Relaxed structures from a DFT study of one Mg atom on free-standing monolayer 1T-SnS2 with one S vacancy in the upper face

They can include metastable forms and reference structures, such as a clean host or a free molecule. Learned potentials proposed many of the starting structures, and made any amorphous part.

A slab (MgS31Sn16), relaxed in r2SCAN+rVV10:
48
Lattice="14.6204 0 0 -7.3102 12.6617 0 0 0 17" pbc="T T F"
S 0.077 2.238 6.702
S 3.836 2.24 6.683
S 5.352 11.434 6.841
S -5.453 11.606 6.79
S 7.384 2.135 6.923
S 1.824 5.24 6.916
S 5.624 5.408 6.858
S -3.662 8.425 6.92
S -0.017 8.401 6.89
S -1.823 11.596 6.863
S 1.812 11.6 6.941
S 10.95 2.142 6.969
S -1.849 5.265 6.953
S 9.158 5.309 6.977
S 3.664 8.41 6.962
S 7.327 8.619 7.149
Sn 2.002 1.131 7.849
Sn 12.758 0.854 8.12
Sn 3.819 4.344 8.162
Sn 5.534 1.04 8.306
Sn -3.673 10.557 8.326
Sn 9.129 1.018 8.445
Sn -0.026 4.218 8.364
Sn 7.357 4.245 8.402
Sn -1.825 7.397 8.388
Sn 1.828 7.391 8.384
Sn -0.008 10.532 8.354
Sn 3.619 10.518 8.441
Sn 10.947 4.23 8.463
Sn 9.145 7.446 8.474
Sn 5.509 7.455 8.481
Sn 7.288 10.712 8.753
S 3.561 0.077 9.653
S 5.42 3.174 9.748
S 7.245 0.013 9.85
S 1.641 2.789 9.79
S 3.655 6.221 9.826
S 0.055 6.319 9.829
S -1.823 9.52 9.814
S 9.113 3.15 9.901
S 7.308 6.314 9.91
S -3.652 6.352 9.882
S 1.786 9.474 9.859
S 3.546 12.595 9.897
S 5.297 9.407 10.028
S -5.281 9.481 9.976
S -1.791 3.539 10.116
Mg -0.415 1.599 10.317

A slab (MgS31Sn16), relaxed in r2SCAN+rVV10:
48
Lattice="14.6204 0 0 -7.3102 12.6617 0 0 0 17" pbc="T T F"
S -5.488 11.427 6.592
S -0.121 2.364 6.71
S 7.277 8.156 6.697
S 5.418 11.503 6.778
S -3.688 8.421 6.891
S -0.029 8.444 6.93
S 3.601 8.389 6.919
S 3.694 2.113 7.011
S 7.299 2.059 7.038
S 9.141 5.143 6.951
S 5.426 5.154 6.995
S -1.883 5.261 6.974
S -1.871 11.614 6.991
S 1.782 11.594 6.951
S 1.82 5.231 7.05
S 11.061 2.006 7.153
Sn 1.557 0.959 7.761
Sn 7.225 10.29 7.872
Sn 9.124 7.3 8.309
Sn 5.421 7.309 8.355
Sn -1.854 7.365 8.386
Sn 1.789 7.371 8.433
Sn -3.687 10.513 8.361
Sn -0.013 10.514 8.425
Sn 3.638 10.528 8.354
Sn 5.478 1.021 8.524
Sn 9.162 1.002 8.503
Sn -0.067 4.218 8.46
Sn 3.616 4.199 8.546
Sn 7.303 4.167 8.458
Sn 10.958 4.178 8.494
Sn 12.887 0.975 8.72
S 8.936 9.637 9.638
S 5.576 9.509 9.693
S 7.296 6.343 9.825
S -1.89 9.439 9.845
S -0.055 6.353 9.883
S 3.683 6.362 9.919
S 10.876 6.377 9.866
S 1.824 9.464 9.866
S 0.01 12.615 9.922
S 5.457 3.14 9.972
S 9.11 3.149 9.957
S -1.851 3.34 10.029
S 3.534 12.478 9.985
S -3.389 12.398 10.143
S 1.782 3.504 10.198
Mg 2.078 1.175 10.408

A slab (MgS31Sn16), relaxed in r2SCAN+rVV10:
48
Lattice="14.6204 0 0 -7.3102 12.6617 0 0 0 17" pbc="T T F"
S 7.312 8.185 6.667
S -5.49 11.525 6.738
S 5.488 11.52 6.734
S -3.665 8.415 6.832
S 0.001 8.441 6.813
S 3.667 8.414 6.832
S -1.826 11.591 6.846
S 1.826 11.591 6.846
S 0.002 2.312 6.859
S 5.458 5.145 6.909
S 9.165 5.145 6.908
S -1.871 5.249 6.933
S 1.874 5.249 6.934
S 3.588 2.065 7.024
S 7.312 2.062 6.951
S 11.037 2.063 7.024
Sn 7.31 10.277 7.917
Sn 1.76 0.893 8.328
Sn 12.865 0.889 8.328
Sn 5.46 7.295 8.286
Sn 9.163 7.295 8.287
Sn -1.823 7.386 8.313
Sn 1.825 7.386 8.313
Sn -3.634 10.514 8.297
Sn 0.001 10.518 8.292
Sn 3.635 10.514 8.296
Sn 5.47 0.987 8.416
Sn 9.153 0.986 8.417
Sn 7.312 4.151 8.395
Sn 0.002 4.301 8.377
Sn 3.649 4.181 8.454
Sn 10.974 4.18 8.452
S 5.596 9.53 9.646
S 9.027 9.529 9.645
S 3.694 6.35 9.823
S 7.311 6.317 9.77
S 10.93 6.348 9.823
S 0 6.408 9.792
S -1.836 9.463 9.767
S 1.838 9.463 9.767
S 0.001 12.596 9.821
S 5.477 3.122 9.886
S 9.147 3.122 9.886
S -3.55 12.476 9.86
S 3.55 12.475 9.861
S -1.771 3.502 10.114
S 1.775 3.507 10.115
Mg 0.004 1.862 10.333

A slab (MgS31Sn16), relaxed in r2SCAN+rVV10:
48
Lattice="14.6204 0 0 -7.3102 12.6617 0 0 0 17" pbc="T T F"
Mg 7.213 10.693 6.545
S -5.265 11.676 6.898
S 3.852 2.244 7.043
S 0.016 2.15 7.119
S 5.164 11.633 7.141
S -1.828 11.573 7.238
S 7.392 2.125 7.301
S -1.873 5.264 7.301
S 1.809 5.285 7.265
S 5.526 5.352 7.341
S -3.705 8.394 7.311
S -0.049 8.417 7.277
S 1.768 11.592 7.324
S 9.138 5.282 7.392
S 3.662 8.412 7.371
S 11.04 2.061 7.489
S 7.292 8.511 7.528
Sn 1.972 1.184 8.197
Sn 5.512 1.051 8.653
Sn -0.027 4.186 8.714
Sn 3.654 4.249 8.702
Sn -3.667 10.519 8.675
Sn 9.14 1.027 8.838
Sn 7.32 4.208 8.81
Sn -1.823 7.354 8.767
Sn 1.778 7.367 8.768
Sn -0.026 10.533 8.752
Sn 3.588 10.534 8.794
Sn 10.988 4.174 8.864
Sn 5.414 7.367 8.906
Sn 9.17 7.355 8.892
Sn 12.874 0.954 9.028
Sn 7.26 10.653 9.529
S 3.411 0.037 9.949
S 1.827 3.009 10.03
S 7.194 0.003 10.218
S 5.431 3.128 10.17
S -0.003 6.294 10.214
S -1.861 9.507 10.191
S 1.769 9.458 10.234
S 9.101 3.148 10.308
S -1.761 3.334 10.343
S 3.597 6.244 10.273
S -3.632 6.306 10.287
S 7.285 6.332 10.299
S -5.276 9.43 10.39
S 3.454 12.519 10.355
S 5.27 9.385 10.455

A slab (MgS31Sn16), relaxed in r2SCAN+rVV10:
48
Lattice="14.6204 0 0 -7.3102 12.6617 0 0 0 17" pbc="T T F"
Mg 13.067 0.904 6.515
S 0.258 2.332 6.883
S 5.425 11.283 6.882
S 3.894 2.185 7.027
S 7.37 8.206 7.028
S -5.582 11.67 6.976
S 1.879 5.333 7.248
S 5.519 5.261 7.204
S -3.622 8.352 7.189
S 3.637 8.377 7.249
S -1.73 11.632 7.189
S 7.47 2.05 7.31
S 9.275 5.176 7.31
S -1.874 5.261 7.337
S 0.015 8.438 7.267
S 1.822 11.663 7.336
S 11.23 1.964 7.651
Sn 2.02 1.173 8.234
Sn 7.309 10.335 8.235
Sn -3.646 10.552 8.594
Sn 5.544 1.042 8.656
Sn 3.707 4.246 8.655
Sn 7.357 4.2 8.743
Sn 0.028 4.262 8.732
Sn 5.492 7.337 8.656
Sn 9.186 7.348 8.657
Sn -1.801 7.408 8.747
Sn 1.847 7.381 8.744
Sn -0.001 10.526 8.747
Sn 3.639 10.515 8.732
Sn 9.134 0.995 8.939
Sn 11.021 4.263 8.94
Sn 12.882 1.01 9.616
S 3.538 0.088 9.973
S 1.861 2.986 10.015
S 5.66 9.566 10.016
S 9.008 9.563 9.974
S 5.452 3.115 10.142
S 7.343 6.391 10.143
S 3.709 6.305 10.183
S 0.043 6.375 10.219
S 1.816 9.445 10.219
S -1.847 9.514 10.176
S 9.19 3.141 10.311
S -3.67 6.433 10.256
S -0.091 12.633 10.255
S -1.781 3.374 10.485
S 3.502 12.526 10.484

A slab (MgS31Sn16), relaxed in r2SCAN+rVV10:
48
Lattice="14.6204 0 0 -7.3102 12.6617 0 0 0 17" pbc="T T F"
Sn 1.789 1.296 6.154
S 7.314 8.241 7.522
S 5.42 11.543 7.642
S 3.727 2.151 7.694
S 5.457 5.221 7.748
S 3.634 8.432 7.721
S -3.656 8.485 7.726
S -0.023 8.471 7.738
S -1.829 11.611 7.742
S 7.362 2.065 7.816
S 0.075 2.18 7.753
S 9.196 5.179 7.758
S -1.825 5.272 7.806
S 1.814 5.296 7.768
S 1.812 11.628 7.773
S -5.547 11.755 7.759
S 11.166 1.983 8.041
Sn 7.217 10.35 8.765
Sn 5.449 7.339 9.148
Sn 9.156 7.346 9.124
Sn 7.324 4.189 9.216
Sn -1.832 7.401 9.212
Sn 1.815 7.41 9.208
Sn 0.007 10.548 9.228
Sn -3.641 10.6 9.225
Sn 3.647 10.558 9.191
Sn 5.493 1.001 9.275
Sn 9.184 1.034 9.328
Mg 1.913 1.193 9.331
Sn 3.605 4.246 9.261
Sn 11.01 4.186 9.318
Sn 0.025 4.265 9.302
Sn 12.938 0.928 9.694
S 5.576 9.517 10.539
S 8.97 9.63 10.461
S 7.309 6.356 10.606
S 1.828 3.237 10.731
S 5.452 3.153 10.654
S 0.002 6.404 10.696
S 3.68 6.366 10.682
S 10.919 6.402 10.676
S -1.853 9.497 10.677
S 1.841 9.484 10.672
S -3.672 12.647 10.673
S -0.016 12.633 10.726
S 9.122 3.18 10.752
S -1.785 3.366 10.844
S 3.515 12.507 10.845

A slab (MgS31Sn16), relaxed in r2SCAN+rVV10:
48
Lattice="14.6204 0 0 -7.3102 12.6617 0 0 0 17" pbc="T T F"
Sn -0.139 0.279 6.117
S 5.477 11.484 7.507
S 3.869 2.211 7.623
S 7.373 8.265 7.585
S -5.633 11.726 7.611
S 0.079 2.236 7.663
S 5.538 5.284 7.75
S -1.789 11.592 7.741
S 7.454 2.118 7.804
S 9.248 5.224 7.814
S 1.828 5.327 7.789
S -3.599 8.497 7.793
S 0.023 8.478 7.813
S 3.676 8.482 7.775
S 1.858 11.637 7.797
S -1.779 5.303 7.874
S 11.193 2.024 8.033
Sn 7.303 10.381 8.813
Mg 2.011 1.239 8.944
Sn 5.482 1.091 9.18
Sn 3.679 4.194 9.183
Sn 5.498 7.356 9.178
Sn 9.201 7.37 9.201
Sn 9.203 1.076 9.328
Sn 7.356 4.217 9.253
Sn -1.781 7.416 9.294
Sn 1.869 7.405 9.258
Sn -3.542 10.586 9.291
Sn 0.033 10.589 9.254
Sn 3.62 10.579 9.277
Sn 11.041 4.212 9.358
Sn 0.061 4.303 9.367
Sn 13.012 1.028 9.637
S 3.582 0.037 10.546
S 5.632 9.609 10.54
S 9.048 9.638 10.514
S 1.869 3.145 10.622
S 7.286 0.028 10.694
S 5.511 3.189 10.685
S 3.725 6.35 10.677
S -3.647 6.411 10.748
S 7.346 6.39 10.664
S 1.861 9.502 10.731
S 9.168 3.203 10.784
S 0.052 6.412 10.776
S -1.791 9.524 10.755
S 3.577 12.572 10.83
S -1.754 3.331 10.883

A slab (MgS31Sn16), relaxed in r2SCAN+rVV10:
48
Lattice="14.6204 0 0 -7.3102 12.6617 0 0 0 17" pbc="T T F"
S 10.824 2.151 6.137
S 7.273 8.301 6.137
S 3.732 2.158 6.202
S 9.139 5.279 6.214
S 5.518 11.63 6.223
S 7.276 2.052 6.252
S -1.901 5.282 6.256
S 1.783 5.258 6.279
S 5.413 5.279 6.254
S -3.689 8.377 6.255
S -0.033 8.424 6.278
S 3.62 8.376 6.261
S -1.868 11.58 6.278
S 1.752 11.612 6.261
S -0.008 2.01 6.377
S -5.574 11.653 6.375
Sn 12.599 1.158 7.484
Sn 7.3 10.336 7.481
Mg 1.982 1.145 7.588
Sn 5.434 1.028 7.661
Sn 9.07 1.033 7.719
Sn -0.101 4.207 7.724
Sn 3.604 4.196 7.663
Sn 7.329 4.234 7.667
Sn 10.914 4.23 7.719
Sn 5.427 7.343 7.72
Sn 9.118 7.341 7.72
Sn -1.854 7.373 7.745
Sn -3.719 10.474 7.722
Sn 3.619 10.533 7.705
Sn 1.78 7.368 7.755
Sn -0.042 10.523 7.753
S 11.013 0.058 9.131
S 5.555 9.513 9.131
S 3.615 0.066 9.242
S 1.863 3.101 9.244
S 9.145 3.128 9.178
S 12.676 3.082 9.178
S -0.06 6.348 9.221
S 3.628 6.297 9.19
S 10.919 6.307 9.205
S 7.279 6.359 9.178
S -1.845 9.44 9.22
S 9.005 9.442 9.176
S 1.784 9.474 9.213
S -0.046 12.659 9.189
S 5.397 3.119 9.255
Sn 3.598 2.079 10.863

A slab (MgS31Sn16), relaxed in r2SCAN+rVV10:
48
Lattice="14.6204 0 0 -7.3102 12.6617 0 0 0 17" pbc="T T F"
S -0.349 2.498 6.572
S 4.034 2.206 6.879
S 1.864 5.301 7.025
S 5.458 11.43 7.036
S 5.577 5.321 7.087
S -1.99 5.487 7.068
S 7.373 8.318 7.061
Mg 1.74 1.702 7.25
S 7.416 2.085 7.22
S 9.168 5.263 7.186
S 3.663 8.444 7.163
S -0.043 8.51 7.172
S 1.791 11.612 7.189
S 11.019 2.06 7.274
S -3.718 8.625 7.294
S -1.918 11.582 7.312
S -5.621 11.994 7.847
Sn -0.129 4.267 8.29
Sn 3.723 4.202 8.407
Sn 7.199 10.345 8.387
Sn 5.514 1.074 8.639
Sn 13.003 1.08 8.625
Sn 7.352 4.201 8.632
Sn 5.454 7.336 8.607
Sn 1.822 7.386 8.575
Sn 3.64 10.588 8.621
Sn 9.217 1.046 8.73
Sn 10.976 4.225 8.656
Sn -1.832 7.423 8.655
Sn 9.158 7.365 8.667
Sn 0.032 10.56 8.696
Sn -3.61 10.568 8.943
S 1.756 2.89 9.59
S 5.432 3.197 10.033
S -1.756 3.417 10.048
S 0.048 6.239 9.96
S 3.645 6.222 10.012
S 7.324 0.02 10.134
S 7.286 6.336 10.084
S -3.676 6.379 10.131
S 1.867 9.455 10.098
S 5.531 9.501 10.057
S 8.987 9.559 10.13
S 9.149 3.208 10.155
S -1.746 9.427 10.226
S 3.639 12.568 10.159
Sn 1.394 0.464 10.384
S -3.375 12.602 10.428

A slab (MgS31Sn16), relaxed in r2SCAN+rVV10:
48
Lattice="14.6204 0 0 -7.3102 12.6617 0 0 0 17" pbc="T T F"
S -4.881 11.487 6.139
S 6.007 11.778 6.109
S 7.301 8.139 6.459
S 3.552 8.109 6.637
S -3.556 8.367 6.835
S -0.224 2.311 6.898
S 5.489 5.109 6.909
Mg 4.315 10.355 6.925
S -1.505 11.615 6.949
S 3.64 2.057 6.971
S 1.762 5.219 6.956
S 9.167 5.155 7.021
Sn 7.762 10.487 7.016
S -1.89 5.286 7.058
S 0.056 8.534 7.075
S 7.437 2.033 7.21
S 10.894 2.005 7.389
S 2.22 11.485 7.67
Sn 5.383 7.327 8.145
Sn -3.569 10.596 8.097
Sn 9.126 7.403 8.212
Sn 1.692 0.986 8.346
Sn 3.59 4.144 8.409
Sn 1.804 7.292 8.377
Sn 5.47 1.054 8.467
Sn -0.049 4.185 8.48
Sn 7.274 4.237 8.502
Sn -1.853 7.359 8.474
Sn 12.961 1.022 8.62
Sn 10.968 4.255 8.633
Sn -0.057 10.509 8.676
Sn 9.149 1.188 9
S 8.793 9.812 9.202
S 5.367 9.787 9.259
S 7.218 6.567 9.713
S 3.683 6.37 9.787
Sn 3.271 10.777 9.849
S -3.544 12.474 9.783
S 1.808 3.158 9.901
S 5.427 3.197 9.937
S 0.006 6.316 9.913
S 10.809 6.487 9.915
S -2.018 9.476 9.872
S -1.838 3.298 10.08
S -0.092 12.642 10.094
S 9.037 3.408 10.182
S 1.527 9.217 10.335
S 10.655 0.217 10.891

A slab (MgS31Sn16), relaxed in r2SCAN+rVV10:
48
Lattice="14.6204 0 0 -7.3102 12.6617 0 0 0 17" pbc="T T F"
Mg 5.491 9.468 6.409
S 3.863 2.246 7.276
S -5.39 11.64 7.295
S 5.239 11.601 7.293
S 0.047 2.161 7.392
S 3.643 8.378 7.445
S -1.827 11.59 7.429
S 7.402 2.139 7.524
S -1.857 5.245 7.55
S 1.805 5.293 7.496
S -3.684 8.375 7.504
S -0.038 8.382 7.478
S 1.777 11.604 7.508
S 9.158 5.293 7.622
S 5.546 5.36 7.551
S 7.302 8.523 7.602
S 11.043 2.068 7.704
Sn 2.019 1.159 8.465
Sn 5.525 1.051 8.89
Sn 3.672 4.247 8.924
Sn -0.036 10.533 8.926
Sn -3.687 10.556 8.862
Sn -0.009 4.167 8.957
Sn 7.341 4.221 9.037
Sn 1.719 7.322 9.025
Sn -1.836 7.367 8.977
Sn 3.596 10.578 8.965
Sn 9.145 1.038 9.051
Sn 10.994 4.178 9.098
Sn 5.475 7.382 9.093
Sn 9.226 7.371 9.13
Sn 7.277 10.785 9.163
Sn 12.873 1.012 9.29
S 3.519 0.062 10.23
S 1.849 3.017 10.277
S 7.232 -0.001 10.422
S 5.462 3.158 10.396
S 3.62 6.284 10.444
S -1.858 9.515 10.377
S 1.801 9.453 10.381
S 9.116 3.154 10.534
S -3.61 6.307 10.53
S -0.029 6.28 10.467
S 7.315 6.358 10.511
S 5.286 9.434 10.476
S -5.342 9.482 10.469
S -1.753 3.294 10.591
S 3.449 12.518 10.569

A slab (MgS31Sn16), relaxed in r2SCAN+rVV10:
48
Lattice="14.6204 0 0 -7.3102 12.6617 0 0 0 17" pbc="T T F"
S 5.021 11.68 6.548
S 7.515 8.098 6.821
S 0.065 2.297 6.996
S 3.786 2.126 7.076
S 7.405 2.16 7.151
S 5.513 5.159 7.214
S 9.209 5.247 7.25
S -1.823 5.329 7.218
S 1.866 5.345 7.201
S 3.564 8.541 7.182
S 1.619 11.66 7.196
S 11.127 2.091 7.305
S -0.034 8.512 7.334
Sn 6.743 10.273 7.306
S -3.635 8.554 7.414
S -5.775 11.491 7.432
S -2.034 11.582 7.457
Sn 1.866 1.258 8.301
Sn 3.551 10.656 8.472
Sn 5.643 1.14 8.554
Sn 0.007 4.274 8.611
Sn 9.201 1.081 8.688
Sn 7.368 4.229 8.694
Sn 11.033 4.195 8.718
Sn 3.666 4.271 8.665
Sn 5.497 7.303 8.739
Sn 1.865 7.42 8.731
Sn 12.972 0.993 8.805
Sn 9.171 7.347 8.768
Sn -1.792 7.367 8.8
Sn 0.005 10.561 8.841
Sn -3.609 10.437 9.102
S 5.926 10.083 9.638
S 1.821 3.112 10.026
Mg 8.061 11.317 9.965
S 5.448 3.096 10.112
S 3.576 12.553 10.109
S 7.248 0.053 10.186
S 9.148 3.142 10.161
S -1.736 3.235 10.168
S 3.562 6.224 10.236
S 7.45 6.211 10.23
S 0.072 6.306 10.183
S 10.989 6.27 10.209
S 1.953 9.544 10.17
S -4.36 12.596 10.234
S -1.708 9.515 10.406
S -5.351 9.269 10.452

A slab (MgS31Sn16), relaxed in r2SCAN+rVV10:
48
Lattice="14.6204 0 0 -7.3102 12.6617 0 0 0 17" pbc="T T F"
S -5.234 11.27 6.438
S 4.034 2.391 6.832
S -3.602 8.248 7.139
S -1.788 11.629 7.143
Sn 2.282 0.821 7.219
S 7.48 2.164 7.297
S 0.013 8.4 7.301
S -1.756 5.156 7.44
S 1.773 5.238 7.446
S 9.169 5.237 7.378
S 5.485 5.341 7.396
S 3.627 8.438 7.405
S 7.277 8.522 7.385
S 1.8 11.636 7.414
S 5.212 11.68 7.435
S 0.203 1.931 7.527
S 11.114 2.035 7.684
Sn -3.694 10.44 8.372
Sn 5.559 1.103 8.516
Sn 9.13 7.392 8.745
Sn 7.324 4.266 8.817
Sn -1.828 7.375 8.75
Sn -0.023 10.546 8.752
Sn 7.264 10.715 8.814
Sn 9.102 1.056 8.944
Sn 3.629 4.292 8.859
Sn 1.816 7.416 8.852
Sn 5.49 7.459 8.875
Sn 3.598 10.535 8.9
Sn 10.996 4.206 8.978
Sn 0.003 4.301 9.064
Sn 12.67 0.844 9.355
S 3.175 0.154 9.506
Mg 0.865 1.11 9.897
S 5.411 3.064 10.143
S -5.237 9.486 10.103
S -1.937 9.6 10.073
S 7.083 0.037 10.211
S -3.679 6.387 10.254
S 3.667 6.357 10.33
S 7.32 6.357 10.288
S -0.035 6.479 10.345
S 1.764 9.503 10.311
S 5.466 9.538 10.348
S 9.046 3.186 10.374
S 1.823 3.297 10.46
S -1.79 3.392 10.555
S 3.336 12.552 10.562

A slab (MgS31Sn16), relaxed in r2SCAN+rVV10:
48
Lattice="14.6204 0 0 -7.3102 12.6617 0 0 0 17" pbc="T T F"
S -5.51 11.282 6.524
S 3.97 2.41 6.784
S 7.284 8.193 6.851
S -1.83 11.634 6.901
S -3.611 8.281 6.959
S 7.495 2.146 7.079
S 5.505 5.306 7.109
S -0.032 8.42 7.072
S 3.626 8.452 7.082
S 1.82 11.647 7.104
S 5.431 11.672 7.107
S 9.253 5.156 7.166
Mg 2.257 0.852 7.264
S -1.756 5.138 7.324
S 1.741 5.228 7.264
S 11.164 2.008 7.528
S 0.275 1.982 7.936
Sn 7.267 10.346 7.987
Sn -3.709 10.504 8.187
Sn 5.507 1.143 8.315
Sn 9.153 7.33 8.466
Sn 5.462 7.387 8.531
Sn -0.031 10.56 8.479
Sn 7.351 4.233 8.584
Sn 3.689 4.254 8.575
Sn -1.828 7.381 8.575
Sn 1.822 7.414 8.59
Sn 3.626 10.554 8.563
Sn 9.122 1.041 8.698
Sn 11.019 4.183 8.834
Sn 0.032 4.298 8.965
Sn 12.723 0.898 9.301
S 3.378 0.118 9.48
S 9.025 9.677 9.687
S 7.09 0.009 9.932
S -1.972 9.607 9.862
S 5.611 9.567 9.866
S 5.499 3.134 9.963
S 3.719 6.4 10.045
S 7.335 6.386 9.989
S 1.772 9.499 10
S -3.705 6.453 10.077
S 9.078 3.173 10.174
S -0.024 6.515 10.165
S 3.231 12.406 10.303
Sn 1.158 1.203 10.392
S -1.805 3.415 10.476
S 2.032 3.592 10.455

A slab (MgS31Sn16), relaxed in r2SCAN+rVV10:
48
Lattice="14.6204 0 0 -7.3102 12.6617 0 0 0 17" pbc="T T F"
S 7.284 8.135 6.518
S -5.393 11.735 6.451
S 3.818 2.222 6.579
S -0.034 2.107 6.722
S 5.483 5.22 6.741
S -3.713 8.429 6.723
S -1.804 11.615 6.698
S 5.324 11.574 6.653
S 7.394 2.085 6.78
S 9.199 5.127 6.774
S -1.857 5.244 6.825
S 1.793 5.261 6.79
S -0.053 8.419 6.772
S 3.626 8.421 6.77
S 1.772 11.606 6.791
S 11.109 1.995 6.976
Mg 7.345 10.41 7.325
Sn 1.977 1.164 7.785
Sn -3.723 10.615 8.048
Sn 9.079 7.304 8.075
Sn 5.5 7.356 8.124
Sn 5.526 1.057 8.165
Sn 3.665 4.248 8.211
Sn 7.328 4.182 8.236
Sn -1.863 7.376 8.247
Sn 1.795 7.374 8.248
Sn -0.037 10.535 8.231
Sn 3.633 10.563 8.194
Sn 9.177 1.017 8.316
Sn 11.001 4.134 8.343
Sn -0.032 4.184 8.273
Sn 12.952 0.797 8.439
S 8.87 9.739 9.365
S 3.505 0.054 9.502
S 1.847 3.036 9.586
S 7.304 6.354 9.639
S -1.959 9.536 9.626
S 5.469 3.138 9.665
S -0.021 6.322 9.718
S 3.686 6.334 9.675
S 10.88 6.392 9.675
S 1.78 9.478 9.679
S 5.408 9.486 9.708
S -0.078 12.646 9.706
S 9.11 3.144 9.773
S -1.779 3.171 9.814
S 3.545 12.538 9.829
Sn 7.062 11.248 10.549

A slab (S31Sn16), relaxed in r2SCAN+rVV10:
47
Lattice="14.6204 0 0 -7.3102 12.6617 0 0 0 17" pbc="T T F"
Sn 1.869 1.079 6.356
S -0.14 2.229 7.53
S 3.859 2.227 7.473
S 10.81 2.186 7.518
S 7.297 8.269 7.52
S -5.451 11.424 7.529
S 1.821 5.318 7.646
S 3.666 8.455 7.634
S -1.794 11.581 7.647
S 1.844 11.61 7.634
S 5.569 11.656 7.588
S 7.262 2.087 7.683
S 5.437 5.246 7.683
S -1.81 5.284 7.736
S 9.131 5.273 7.668
S -3.64 8.453 7.737
S 0.017 8.452 7.686
Sn 12.628 1.194 8.798
Sn 7.348 10.339 8.801
Sn 9.078 1.057 9.098
Sn 7.265 4.195 9.129
Sn 10.95 4.259 9.135
Sn 5.454 7.334 9.099
Sn 1.831 7.388 9.142
Sn 9.162 7.354 9.137
Sn 3.649 10.548 9.077
Sn 0.003 10.553 9.143
Sn 5.383 1.009 9.163
Sn 0.088 4.225 9.198
Sn 3.565 4.155 9.159
Sn -1.808 7.399 9.182
Sn -3.608 10.628 9.198
S 11.094 0.037 10.456
S 12.795 3.051 10.507
S 5.578 9.59 10.457
S 9.04 9.556 10.509
S 1.817 3.235 10.591
S 5.46 3.153 10.59
S 9.146 3.16 10.573
S 7.309 6.34 10.574
S 10.95 6.323 10.644
S -0.002 6.363 10.63
S 3.671 6.373 10.59
S -1.802 9.482 10.631
S 1.873 9.522 10.586
S -3.607 12.623 10.587
S 0.046 12.655 10.591
